Relaxed point defects in AgInS2 (Pna21)

Each is one defect in a periodic cell, named by the atoms that it adds and removes. Nearby atoms may have rearranged, and its site needn't be the most stable one. Unless it was free, the lattice is the bulk crystal's, which may come from another functional.

One S vacancy (Ag16In16S31), relaxed in r2SCAN:
63
Lattice="-7.0489 -8.2974 6.7438 7.0489 -8.2974 6.7438 7.0489 8.2974 6.7438" pbc="T T T"
Ag 2.949 -3.109 3.347
Ag -0.627 -0.962 3.371
In 2.977 1.054 3.364
S -0.512 -5.172 5.857
S 2.894 -3.069 5.935
S 3.035 1.002 5.865
S -0.641 -1.042 5.966
Ag 0.55 -7.381 6.743
In 0.537 -3.1 6.725
Ag 4.049 3.23 6.734
Ag -2.888 -5.186 6.828
Ag 4.163 -5.154 6.8
In 4.088 -1.05 6.755
S -2.934 -9.267 9.219
S 3.996 -9.29 9.209
S 0.498 -3.097 9.221
S 0.512 -11.403 9.27
S 0.656 -7.138 9.324
S 4.173 -1.039 9.25
S 4.131 3.092 9.319
S 7.551 5.145 9.253
S 7.663 -7.094 9.377
S -3.017 -5.103 9.392
S 4.303 -5.121 9.36
S 7.63 0.945 9.382
Ag 9.131 -3.121 9.792
Ag 6.674 -1.766 9.849
In 3.056 -7.159 10.104
In -0.612 -5.125 10.114
In 6.729 -4.844 10.089
Ag 2.891 -3.105 10.148
Ag -0.753 -1.023 10.12
In 3.029 1.007 10.129
In 9.997 1.018 10.14
In 6.497 3.053 10.105
Ag 2.91 -11.402 10.247
Ag -0.526 -9.239 10.247
S 9.856 -3.032 12.498
S 6.42 -1.164 12.509
S 3.016 -7.272 12.602
S -0.55 -5.138 12.61
S 6.57 -5.139 12.584
S 3.022 1 12.616
S 10.052 1.04 12.63
S 2.89 -3.095 12.724
S -0.649 -1.054 12.704
S -0.437 -13.348 12.753
S 2.84 -11.377 12.803
S -0.576 -9.403 12.807
In 4.056 -9.336 13.506
In 0.529 -3.094 13.504
In 7.595 -3.113 13.542
In 4.107 -1.055 13.46
In 11.075 -1.059 13.451
Ag 0.606 -15.561 13.56
Ag 0.615 -7.215 13.559
Ag 7.684 -7.237 13.565
Ag 4.193 -5.184 13.554
In 0.584 -11.333 13.928
S 3.844 -9.439 16.005
S 7.685 -7.23 16.139
S 4.211 -5.269 16.123
In 6.561 -5.16 17.002
